Relaxed structures from a DFT study of these cases:
- an O vacancy with added 2 Cl near the interface of amorphous Al2O3 on amorphous InGaZnO4
- an O vacancy near the interface of amorphous Al2O3 on amorphous InGaZnO4

They can include metastable forms and reference structures, such as a clean host or a free molecule. Learned potentials proposed many of the starting structures, and made any amorphous part.

A periodic cell (Al52Cl2Ga20In20O157Zn20), relaxed in r2SCAN:
271
Lattice="11 0 0 0 11 0 0 0 25.6374" pbc="T T T"
O 7.591 9.482 0.23
O 0.307 9.925 0.231
Ga 8.315 3.755 0.303
In 2.583 3.963 0.475
O 5.712 7.177 0.642
Zn 6.991 0.261 0.722
Zn 3.59 0.552 0.713
Ga 5.703 5.296 1.065
O 8.967 5.344 1.068
In 3.59 7.515 1.095
O 1.407 7.728 1.149
In 9.434 9.11 1.05
O 5.86 3.246 1.169
In 10.95 6.159 1.178
O 3.85 5.385 1.32
O 3.096 2.231 1.632
O 9.119 2.679 1.59
Zn 0.02 2.911 1.643
O 3.355 9.821 1.605
O 0.425 0.984 1.736
Zn 1.48 9.663 1.842
O 0.932 4.508 2.172
O 5.809 0.309 2.352
O 8.772 10.646 2.415
O 9.632 7.561 2.533
Ga 5.787 2.142 2.571
O 6.4 5.573 2.848
Zn 8.438 5.842 2.919
Ga 10.346 0.335 3.058
O 4.293 7.705 3.089
Ga 2.829 2.057 3.422
Zn 8.848 2.92 3.479
O 0.366 9.751 3.464
In 4.265 9.899 3.503
O 1.041 6.753 3.717
O 7.17 2.125 3.786
O 4.577 2.714 3.873
Zn 4.959 4.728 3.938
Ga 1.323 4.909 3.962
Ga 10.716 8.008 3.973
O 2.893 0.396 4.144
In 7.357 10.959 4.105
O 9.371 4.596 4.215
O 1.597 3.037 4.311
Zn 2.87 7.143 4.285
In 6.036 7.341 4.263
O 10.081 1.499 4.45
O 6.033 9.402 4.438
O 3.182 5.209 4.555
O 7.928 6.933 4.984
Zn 1.571 10.226 4.988
O 2.939 8.881 5.094
Ga 5.671 2.471 5.495
O 6.141 4.271 5.486
O 8.745 10.109 5.452
Zn 0.084 2.986 5.587
O 10.633 8.177 5.771
O 6.515 0.917 5.874
O 0.826 4.938 5.888
In 8.295 5.023 5.918
O 5.013 6.872 6.068
In 2.764 4.083 6.378
In 9.724 0.611 6.457
O 4.098 2.359 6.568
In 8.627 8.29 6.572
Zn 0.261 6.564 6.724
O 0.779 10.79 6.663
In 3.857 8.337 6.908
Zn 2.688 0.948 7.015
O 9.656 2.705 6.95
O 1.456 2.525 7.07
Zn 5.629 5.433 7.299
O 4.115 10.444 7.256
O 9.387 6.368 7.381
O 1.723 7.728 7.536
In 6.306 10.88 7.622
O 7.414 4.507 7.703
O 6.988 8.884 7.767
Ga 0.742 9.315 7.792
O 4.004 4.53 8.001
O 8.363 0.519 8.09
In 8.005 2.639 8.523
Ga 4.336 2.709 8.545
O 10.015 9.138 8.518
O 5.992 1.845 8.598
In 0.185 3.041 8.652
Zn 8.511 5.526 8.989
O 4.109 8.427 9.03
O 3.213 1.174 9.071
O 5.718 6.276 9.133
Ga 3.822 10.312 9.159
O 1.864 9.779 9.272
O 10.92 1.109 9.386
Zn 2.236 7.741 9.518
O 9.497 3.853 9.574
In 6.221 8.225 9.615
O 1.658 3.973 9.773
O 5.628 10.428 9.842
In 9.33 10.943 9.89
Ga 9.844 7.978 10.006
Zn 1.545 0.479 10.09
O 0.375 7.045 10.118
Ga 4.609 5.272 10.197
O 8.208 7.115 10.15
O 4.22 3.422 10.335
Cl 6.796 3.922 10.504
Zn 6.173 1.345 10.553
O 8.151 1.452 10.644
O 3.064 6.418 10.703
Ga 2.619 2.982 11.076
In 1.098 5.47 11.186
O 9.724 9.391 11.244
O 2.054 1.351 11.688
In 9.208 2.967 11.695
O 3.319 9.337 11.824
O 0.16 3.603 11.907
O 5.289 5.942 11.933
Zn 7.449 6.301 11.868
Ga 4.147 7.51 11.925
O 5.842 8.475 11.951
O 5.23 1.192 12.211
Zn 5.01 10.31 12.241
O 8.347 4.752 12.523
O 2.663 4.108 12.577
O 10.091 1.202 12.858
Ga 9.749 8.906 13.032
Ga 0.907 1.168 13.119
O 8.242 7.756 13.17
O 0.755 5.655 13.341
O 0.528 8.278 13.349
Ga 2.276 9.104 13.345
Al 1.034 3.947 13.379
Zn 4.218 4.97 13.375
O 3.273 7.315 13.516
Ga 5.869 2.018 13.673
O 5.725 3.849 13.831
Ga 6.637 8.438 13.758
O 7.726 2.311 13.858
Al 7.504 4.152 13.923
O 1.505 10.707 13.993
O 6.238 10.195 14.066
O 1.186 2.531 14.335
Al 0.678 6.908 14.497
O 9.486 9.914 14.536
Cl 9.763 4.119 14.697
In 9.241 1.054 14.799
O 7.383 5.528 15.079
O 3.079 9.183 15.13
Al 3.622 7.472 15.342
O 5.744 7.605 15.253
O 5.304 1.45 15.382
O 4.123 5.675 15.381
O 10.222 7.168 15.447
O 1.934 6.676 15.686
Al 1.94 10.39 15.742
Al 6.165 10.917 15.672
O 3.07 3.393 15.909
Al 5.795 5.712 15.924
Al 9.86 8.898 15.942
Al 8.705 6.391 15.977
O 7.814 0.282 16.233
Al 1.389 2.498 16.151
Al 2.497 5.042 16.227
O 2.228 0.972 16.366
O 10.537 1.878 16.376
O 8.256 8.149 16.361
O 0.432 9.613 16.429
Al 4.591 2.725 16.464
O 0.764 4.217 16.584
O 5.763 4.059 16.782
O 5.547 9.73 16.813
Al 9.902 3.521 16.877
Al 6.579 8.212 16.946
O 8.932 5.111 17.224
O 8.119 2.763 17.258
O 3.936 7.649 17.303
O 6.614 6.384 17.426
Al 7.303 4.272 17.639
O 2.712 10.111 17.712
Al 7.931 1.106 17.805
Al 4.203 9.289 17.866
O 4.298 1.879 17.968
O 2.656 5.225 17.972
Al 2.63 0.997 18.213
O 1.534 2.482 18.205
Al 0.951 9.529 18.155
Al 2.786 6.886 18.433
Al 1.172 4.298 18.552
O 1.384 7.896 18.607
O 6.511 0.506 18.674
O 10.274 3.423 18.654
O 6.821 8.507 18.722
O 10.215 9.041 18.694
O 9.361 0.77 18.788
O 0.878 0.148 18.932
Al 10.925 1.753 18.863
O 0.099 5.699 18.905
Al 7.223 6.78 19.167
Al 9.456 5.006 19.311
Al 10.701 7.383 19.337
O 7.482 4.68 19.354
O 8.945 6.784 19.42
Al 5.126 1.458 19.512
O 4.591 9.302 19.646
Al 9.505 10.27 19.728
Al 6.416 9.944 19.819
O 3.364 0.807 19.935
O 3.493 6.758 20.035
O 1.876 4.248 20.348
O 5.975 6.362 20.36
O 5.996 2.761 20.474
O 0.463 1.858 20.599
O 8.01 10.186 20.564
Al 1.003 0.137 20.817
Al 6.17 4.59 20.79
Al 4.893 7.736 20.801
O 5.598 0.305 20.915
O 2.072 9.695 20.879
O 9.796 4.672 21.024
Al 3.777 10.38 21.011
Al 2.97 5.447 21.081
O 0.135 7.412 21.057
O 10.449 10.357 21.169
Al 1.351 3.014 21.502
O 6.255 8.74 21.484
O 4.401 4.539 21.633
Al 6.616 1.624 21.834
Al 1.684 8.133 21.816
Al 0.105 5.741 21.884
O 3.671 8.316 22.037
O 1.894 6.275 22.21
Al 7.619 9.601 22.182
O 8.274 2.316 22.262
O 7.196 4.837 22.309
Al 8.858 4.154 22.426
O 2.727 2.424 22.506
O 1.052 0.379 22.623
O 0.534 4 22.678
O 3.905 10.923 22.804
Al 4.172 3.345 22.919
Al 10.627 10.207 22.945
O 9.079 9.057 23.045
O 7.026 0.093 23.052
O 5.633 2.371 23.142
O 9.835 5.909 23.166
O 0.774 8.801 23.308
Al 2.514 0.844 23.352
O 5.042 6.447 23.558
Al 6.589 5.759 23.704
Al 4.176 7.923 23.659
Al 9.306 7.438 23.8
Al 5.384 10.834 23.785
Al 8.707 1.691 23.884
O 10.012 0.526 24.219
O 9.332 3.52 24.198
O 7.598 7.152 24.205
Al 0.106 3.97 24.348
O 5.395 9.124 24.274
O 4.083 3.485 24.68
O 2.859 8.05 24.786
O 2.188 0.564 25.015
Al 5.734 2.649 25.029
Al 1.072 8.383 25.04
O 6.705 4.6 25.081
O 7.522 1.957 25.199
O 1.008 5.184 25.225
Al 6.59 8.218 25.216
O 5.227 0.82 25.261
O 0.61 2.604 25.345
O 10.28 7.669 25.268
Al 0.472 0.766 25.51

A periodic cell (Al52Cl2Ga20In20O157Zn20, charge +2), relaxed in r2SCAN:
271
Lattice="11 0 0 0 11 0 0 0 25.6374" pbc="T T T"
O 7.553 9.487 0.235
O 0.273 9.937 0.224
Ga 8.295 3.754 0.311
In 2.568 3.977 0.489
O 5.672 7.191 0.64
Zn 3.572 0.574 0.714
Zn 6.996 0.275 0.751
In 9.4 9.119 1.03
Ga 5.693 5.314 1.058
O 8.942 5.348 1.073
In 3.563 7.514 1.114
O 5.864 3.271 1.17
In 10.921 6.17 1.163
O 1.387 7.744 1.165
O 3.839 5.386 1.361
O 9.115 2.69 1.61
O 0.42 1.003 1.733
O 3.125 2.237 1.681
Zn 0.019 2.941 1.662
O 3.293 9.909 1.701
Zn 1.424 9.678 1.829
O 0.921 4.555 2.179
O 5.785 0.345 2.406
O 8.703 10.694 2.367
O 9.609 7.581 2.527
Ga 5.726 2.185 2.569
O 6.386 5.625 2.848
Zn 8.416 5.862 2.914
Ga 10.279 0.38 3.006
O 4.275 7.754 3.109
O 0.304 9.791 3.449
Ga 2.835 2.113 3.464
Zn 8.828 2.982 3.482
In 4.214 9.954 3.557
O 7.117 2.22 3.8
O 1.02 6.785 3.78
O 4.576 2.795 3.912
Zn 4.945 4.803 3.925
Ga 1.308 4.944 3.981
Ga 10.675 8.035 3.966
In 7.305 10.995 4.082
O 9.369 4.645 4.237
O 1.543 3.075 4.262
Zn 2.851 7.187 4.298
In 6.026 7.405 4.273
O 2.915 0.538 4.433
O 10.039 1.54 4.409
O 5.955 9.473 4.54
O 3.177 5.25 4.593
O 7.918 6.993 4.981
Zn 1.46 10.229 4.973
O 2.895 8.952 5.092
O 8.72 10.091 5.346
Ga 5.83 2.586 5.442
O 6.2 4.409 5.499
Zn 0.152 2.967 5.6
O 10.64 8.223 5.773
O 6.65 1.027 5.912
In 8.3 5.099 5.937
O 0.857 4.943 5.955
O 5.013 6.947 6.099
In 9.676 0.604 6.341
In 2.818 4.191 6.448
Zn 2.937 1.031 6.515
In 8.629 8.328 6.543
O 4.277 2.515 6.591
O 0.673 10.826 6.628
Zn 0.283 6.606 6.702
In 3.866 8.45 6.882
O 1.631 2.474 7.007
O 9.8 2.653 6.989
Zn 5.691 5.517 7.304
O 4.133 10.596 7.253
O 9.398 6.411 7.36
O 1.746 7.796 7.514
In 6.356 10.961 7.623
O 7.004 8.95 7.721
Ga 0.747 9.369 7.739
O 7.463 4.5 7.781
O 8.441 0.509 8.055
O 4.066 4.651 8.068
In 8.15 2.637 8.495
Ga 4.476 2.786 8.517
O 10.061 9.16 8.543
O 6.14 1.948 8.643
In 0.354 2.961 8.617
Zn 8.617 5.554 8.987
O 4.125 8.528 8.991
Ga 3.832 10.453 9.14
O 5.87 6.295 9.192
O 1.892 9.886 9.208
O 3.381 1.341 9.35
O 9.63 3.865 9.527
Zn 2.25 7.829 9.486
In 6.22 8.31 9.539
O 1.9 3.828 9.715
O 10.867 1.266 9.766
O 5.679 10.484 9.781
In 9.329 10.897 9.846
Ga 9.934 7.969 10.006
Ga 4.603 5.345 10.114
O 0.45 7.006 10.084
O 8.284 7.147 10.121
Zn 1.529 0.456 10.182
O 4.6 3.493 10.321
Zn 6.186 1.358 10.555
O 8.15 1.486 10.571
O 3.111 6.469 10.621
Ga 2.978 2.763 10.943
In 1.258 5.375 11.043
O 9.757 9.386 11.238
Cl 7.297 4.227 11.297
In 9.542 2.75 11.517
O 2.154 1.285 11.75
O 0.341 3.607 11.836
Zn 7.25 6.597 11.75
O 3.313 9.349 11.824
O 5.275 6.007 11.91
Ga 4.147 7.559 11.9
O 5.874 8.508 11.919
O 5.221 1.205 12.197
Zn 4.982 10.326 12.272
O 2.909 3.968 12.415
O 10.131 1.173 12.871
Ga 9.761 8.854 13.005
Ga 0.96 1.111 13.133
O 8.208 7.714 13.134
Al 1.344 3.871 13.238
O 9.038 4.393 13.151
Zn 4.227 5.034 13.344
O 1.092 5.598 13.259
O 0.528 8.205 13.277
Ga 2.27 9.074 13.358
O 3.317 7.333 13.507
Ga 5.787 1.964 13.729
O 5.639 3.802 13.834
Al 7.387 4.047 13.838
Ga 6.633 8.456 13.782
O 7.647 2.267 13.988
O 1.445 10.63 14.024
O 6.197 10.205 14.07
O 1.273 2.508 14.272
Al 0.693 6.825 14.406
Cl 10.043 4.294 14.516
O 9.449 9.857 14.497
In 9.174 0.976 14.771
O 7.389 5.447 14.969
O 3.076 9.168 15.137
O 5.766 7.567 15.235
O 10.198 7.123 15.322
O 5.21 1.405 15.415
O 4.101 5.66 15.36
Al 3.6 7.455 15.35
O 1.901 6.675 15.659
Al 6.112 10.893 15.705
Al 1.918 10.347 15.778
O 3.003 3.391 15.921
Al 5.791 5.668 15.87
Al 8.682 6.354 15.909
Al 9.861 8.839 15.894
Al 1.322 2.482 16.095
O 7.773 0.228 16.24
O 10.446 1.902 16.229
Al 2.431 5.039 16.186
O 8.261 8.1 16.333
O 2.143 0.956 16.372
O 0.598 4.194 16.39
O 0.394 9.57 16.438
Al 4.525 2.719 16.481
O 5.735 4.03 16.748
O 5.513 9.67 16.805
Al 9.821 3.453 16.912
Al 6.581 8.177 16.936
O 8.898 5.04 17.104
O 8.076 2.721 17.266
O 3.897 7.604 17.296
O 6.626 6.333 17.374
Al 7.269 4.247 17.619
O 2.675 10.084 17.693
Al 7.888 1.061 17.81
O 2.535 5.196 17.932
Al 4.165 9.247 17.862
O 4.23 1.882 17.986
Al 2.568 0.989 18.214
O 1.446 2.501 18.163
Al 0.911 9.505 18.173
Al 2.741 6.85 18.428
Al 1.136 4.273 18.64
O 1.345 7.862 18.602
O 6.454 0.476 18.657
O 10.219 3.395 18.666
O 6.801 8.466 18.706
O 10.194 9.023 18.729
O 9.339 0.75 18.778
O 0.859 0.149 18.928
Al 10.886 1.738 18.922
O 0.05 5.659 18.908
Al 7.197 6.742 19.15
O 7.474 4.655 19.332
Al 10.668 7.356 19.343
Al 9.415 4.974 19.358
O 8.918 6.747 19.395
Al 5.078 1.435 19.519
O 4.56 9.269 19.635
Al 9.475 10.255 19.742
Al 6.38 9.91 19.815
O 3.312 0.781 19.941
O 3.464 6.717 20.021
O 5.943 6.326 20.332
O 1.866 4.224 20.369
O 5.966 2.739 20.473
O 0.456 1.854 20.619
O 7.973 10.18 20.558
Al 0.996 0.123 20.826
Al 6.137 4.564 20.796
Al 4.867 7.706 20.792
O 5.558 0.28 20.91
O 2.037 9.666 20.868
Al 3.75 10.347 21.019
O 9.777 4.649 21.053
Al 2.951 5.436 21.107
O 0.101 7.384 21.061
O 10.423 10.373 21.175
Al 1.34 2.999 21.541
O 6.237 8.711 21.462
O 4.38 4.524 21.65
Al 6.587 1.603 21.838
Al 1.649 8.119 21.816
Al 0.081 5.731 21.915
O 3.649 8.308 22.024
O 1.872 6.273 22.221
Al 7.587 9.588 22.179
O 8.242 2.313 22.273
O 7.167 4.835 22.306
Al 8.821 4.143 22.448
O 2.715 2.412 22.529
O 1.043 0.365 22.629
O 0.53 4.005 22.697
O 3.885 10.906 22.814
Al 4.154 3.337 22.942
Al 10.602 10.207 22.95
O 6.997 0.085 23.046
O 9.054 9.058 23.045
O 5.609 2.354 23.154
O 9.809 5.901 23.187
O 0.748 8.793 23.307
Al 2.502 0.829 23.363
O 5.011 6.451 23.555
Al 6.561 5.766 23.698
Al 4.15 7.932 23.658
Al 9.28 7.439 23.802
Al 5.364 10.839 23.799
Al 8.689 1.693 23.891
O 10 0.538 24.222
O 9.318 3.515 24.209
O 7.57 7.156 24.204
O 5.373 9.127 24.266
Al 0.089 3.984 24.362
O 4.068 3.483 24.704
O 2.846 8.078 24.808
O 2.17 0.571 25.028
Al 5.725 2.652 25.036
Al 1.052 8.39 25.04
O 6.688 4.609 25.075
O 7.51 1.961 25.213
O 0.999 5.203 25.227
Al 6.56 8.223 25.212
O 5.22 0.819 25.288
O 10.259 7.675 25.27
O 0.611 2.626 25.364
Al 0.452 0.785 25.508

A periodic cell (Al52Cl2Ga20In20O157Zn20, charge +1, net moment 1 μB), relaxed in r2SCAN:
271
Lattice="11 0 0 0 11 0 0 0 25.6374" pbc="T T T"
O 7.546 9.466 0.245
O 0.271 9.916 0.224
Ga 8.297 3.726 0.299
In 2.558 3.96 0.484
Zn 6.953 0.249 0.723
Zn 3.547 0.569 0.704
O 5.694 7.176 0.676
In 9.397 9.1 1.038
Ga 5.688 5.292 1.066
O 8.948 5.314 1.073
In 10.922 6.145 1.15
In 3.571 7.498 1.107
O 5.827 3.238 1.171
O 1.387 7.72 1.158
O 3.833 5.373 1.348
O 9.093 2.664 1.617
Zn 0 2.92 1.645
O 0.4 0.983 1.733
O 3.09 2.22 1.683
O 3.296 9.894 1.69
Zn 1.427 9.651 1.824
O 0.91 4.527 2.185
O 5.799 0.316 2.408
O 8.73 10.641 2.421
O 9.617 7.544 2.526
Ga 5.75 2.156 2.577
O 6.395 5.581 2.858
Zn 8.43 5.816 2.917
Ga 10.304 0.348 3.041
O 4.3 7.735 3.098
Ga 2.84 2.091 3.47
Zn 8.839 2.938 3.498
O 0.327 9.755 3.457
In 4.236 9.94 3.539
O 7.128 2.177 3.819
O 1.057 6.769 3.768
O 4.588 2.757 3.916
Zn 4.968 4.766 3.956
Ga 1.323 4.93 3.981
Ga 10.689 7.992 3.962
In 7.334 10.966 4.114
O 1.57 3.067 4.295
O 9.371 4.602 4.254
Zn 2.886 7.165 4.306
In 6.049 7.38 4.266
O 2.913 0.512 4.43
O 10.056 1.503 4.452
O 5.97 9.45 4.549
O 3.196 5.229 4.593
O 7.933 6.966 4.995
Zn 1.48 10.163 4.99
O 2.954 8.941 5.069
O 8.724 10.082 5.425
Ga 5.826 2.54 5.468
O 6.209 4.36 5.523
Zn 0.141 2.96 5.609
O 10.643 8.183 5.761
O 6.677 1.001 5.949
O 0.862 4.942 5.959
In 8.308 5.073 5.956
O 5.043 6.913 6.097
In 9.711 0.57 6.423
In 2.81 4.148 6.437
Zn 2.907 0.998 6.519
O 4.261 2.467 6.592
In 8.658 8.293 6.578
O 0.72 10.8 6.641
Zn 0.329 6.617 6.741
In 3.949 8.466 6.861
O 1.605 2.457 7.03
O 9.781 2.646 7.019
Zn 5.679 5.485 7.331
O 4.159 10.598 7.27
O 9.422 6.371 7.375
O 1.833 7.851 7.447
In 6.409 10.919 7.659
O 7.472 4.472 7.8
O 7.028 8.896 7.762
Ga 0.801 9.382 7.811
O 8.466 0.48 8.147
O 4.047 4.604 8.065
In 8.129 2.609 8.539
Ga 4.477 2.78 8.522
In 0.284 2.899 8.635
O 10.107 9.154 8.576
O 6.128 1.937 8.651
Zn 8.594 5.554 9.005
O 4.233 8.504 8.979
O 5.961 6.229 9.217
O 1.992 9.878 9.239
Ga 3.902 10.431 9.156
O 3.437 1.34 9.425
Zn 2.394 7.82 9.422
O 10.935 1.12 9.619
O 9.557 3.834 9.635
In 6.314 8.257 9.632
O 1.853 3.697 9.746
O 0.592 6.99 9.787
O 5.733 10.477 9.789
Ga 10.036 7.922 10.018
In 9.342 10.914 9.994
Zn 1.594 0.446 10.206
O 8.336 7.149 10.152
Ga 4.774 5.336 10.266
O 4.66 3.495 10.373
Zn 6.145 1.335 10.578
O 8.101 1.539 10.611
O 3.22 6.465 10.627
In 1.38 5.37 10.842
Ga 3.045 2.748 10.984
O 9.908 9.332 11.292
In 9.246 2.944 11.706
O 2.037 1.401 11.765
O 3.288 9.331 11.845
Zn 7.524 6.32 11.875
Ga 4.2 7.556 11.95
O 5.848 8.55 11.921
O 0.19 3.853 11.994
O 5.384 5.988 11.974
O 5.072 1.236 12.174
O 7.835 4.432 12.167
Cl 10.333 6.042 12.25
O 2.773 4.137 12.341
Zn 4.931 10.336 12.341
O 10.057 1.232 12.788
Ga 0.862 1.091 13.144
Ga 9.81 8.788 13.078
O 8.197 7.757 13.157
Al 1.346 3.897 13.385
Zn 4.187 5.08 13.405
Ga 2.267 9.035 13.384
O 3.304 7.291 13.524
O 0.583 8.117 13.494
Ga 5.726 1.986 13.695
O 7.585 2.225 13.84
Al 7.36 4.079 13.839
Ga 6.618 8.466 13.771
O 5.576 3.806 13.858
O 6.169 10.228 14.045
O 1.398 10.607 13.988
O 1.186 2.464 14.286
O 1.402 5.279 14.365
Cl 9.622 4.058 14.519
O 9.477 9.878 14.509
In 9.14 1.026 14.762
Al 0.726 6.844 14.769
O 7.293 5.523 14.954
O 3.142 9.249 15.094
O 5.693 7.634 15.227
O 5.187 1.429 15.396
O 4.064 5.702 15.37
Al 3.663 7.533 15.403
O 10.151 7.113 15.506
Al 6.09 10.925 15.679
Al 1.909 10.355 15.754
O 2.968 3.394 15.879
Al 5.741 5.671 15.896
Al 2.335 5.079 16.047
Al 8.568 6.38 15.979
O 1.978 6.97 15.99
Al 9.803 8.88 15.963
Al 1.304 2.479 16.133
O 7.755 0.234 16.214
O 10.445 1.854 16.262
O 8.167 8.17 16.303
O 2.152 0.954 16.355
O 0.391 9.58 16.425
Al 4.481 2.741 16.464
O 0.601 4.158 16.615
Al 9.832 3.482 16.843
O 5.703 4.045 16.764
O 5.496 9.746 16.818
Al 6.496 8.211 16.94
O 8.845 5.041 17.137
O 8.041 2.698 17.222
O 6.628 6.37 17.35
O 4.035 7.657 17.335
Al 7.249 4.201 17.624
O 2.662 10.083 17.689
Al 7.881 1.054 17.795
O 2.575 5.19 17.847
Al 4.173 9.304 17.893
O 4.226 1.879 17.966
Al 2.56 0.982 18.207
O 1.442 2.443 18.193
Al 0.9 9.496 18.154
Al 2.729 6.859 18.295
Al 1.138 4.277 18.491
O 10.146 3.362 18.647
O 1.346 7.878 18.637
O 6.455 0.483 18.674
O 6.765 8.479 18.715
O 10.156 9.001 18.668
O 9.318 0.721 18.77
O 0.83 0.114 18.941
Al 10.858 1.734 18.904
O 0.047 5.648 18.901
Al 7.181 6.745 19.134
O 7.426 4.653 19.326
Al 9.408 4.953 19.309
Al 10.661 7.34 19.321
O 8.903 6.737 19.368
Al 5.073 1.45 19.503
O 4.548 9.308 19.659
Al 9.465 10.226 19.722
Al 6.373 9.922 19.827
O 3.313 0.793 19.927
O 3.453 6.725 19.935
O 1.861 4.202 20.294
O 5.937 6.343 20.338
O 5.944 2.75 20.472
O 0.42 1.83 20.619
O 7.97 10.159 20.564
Al 0.966 0.106 20.822
Al 6.119 4.577 20.782
Al 4.831 7.71 20.751
O 5.551 0.3 20.92
O 2.049 9.677 20.896
O 9.74 4.652 21.028
Al 2.929 5.434 21.004
Al 3.744 10.384 21.009
O 0.061 7.395 21.051
O 10.412 10.321 21.164
Al 1.332 3.003 21.478
O 6.2 8.722 21.476
O 4.356 4.544 21.629
Al 6.563 1.614 21.831
Al 1.641 8.097 21.788
Al 0.057 5.719 21.868
O 3.626 8.228 22.024
O 1.846 6.242 22.148
Al 7.571 9.575 22.181
O 8.224 2.297 22.262
O 7.152 4.821 22.307
Al 8.808 4.123 22.424
O 2.697 2.403 22.499
O 1.012 0.345 22.634
O 0.51 3.982 22.658
O 3.866 10.891 22.812
Al 4.127 3.349 22.919
Al 10.588 10.174 22.94
O 6.988 0.077 23.057
O 5.59 2.366 23.148
O 9.036 9.038 23.05
O 9.815 5.88 23.182
Al 2.477 0.827 23.346
O 0.736 8.761 23.302
O 5.005 6.412 23.641
Al 6.561 5.737 23.711
Al 4.144 7.893 23.652
Al 9.281 7.417 23.796
Al 5.348 10.811 23.79
Al 8.662 1.661 23.877
O 9.974 0.508 24.223
O 9.302 3.494 24.195
O 7.573 7.129 24.213
Al 0.078 3.966 24.327
O 5.365 9.1 24.268
O 4.042 3.465 24.691
O 2.843 8.062 24.807
O 2.153 0.568 25.016
Al 5.702 2.64 25.027
Al 1.048 8.371 25.033
O 6.686 4.58 25.09
O 7.491 1.941 25.209
O 0.992 5.173 25.215
Al 6.556 8.195 25.214
O 5.2 0.799 25.276
O 10.251 7.656 25.272
O 0.578 2.607 25.351
Al 0.431 0.765 25.498
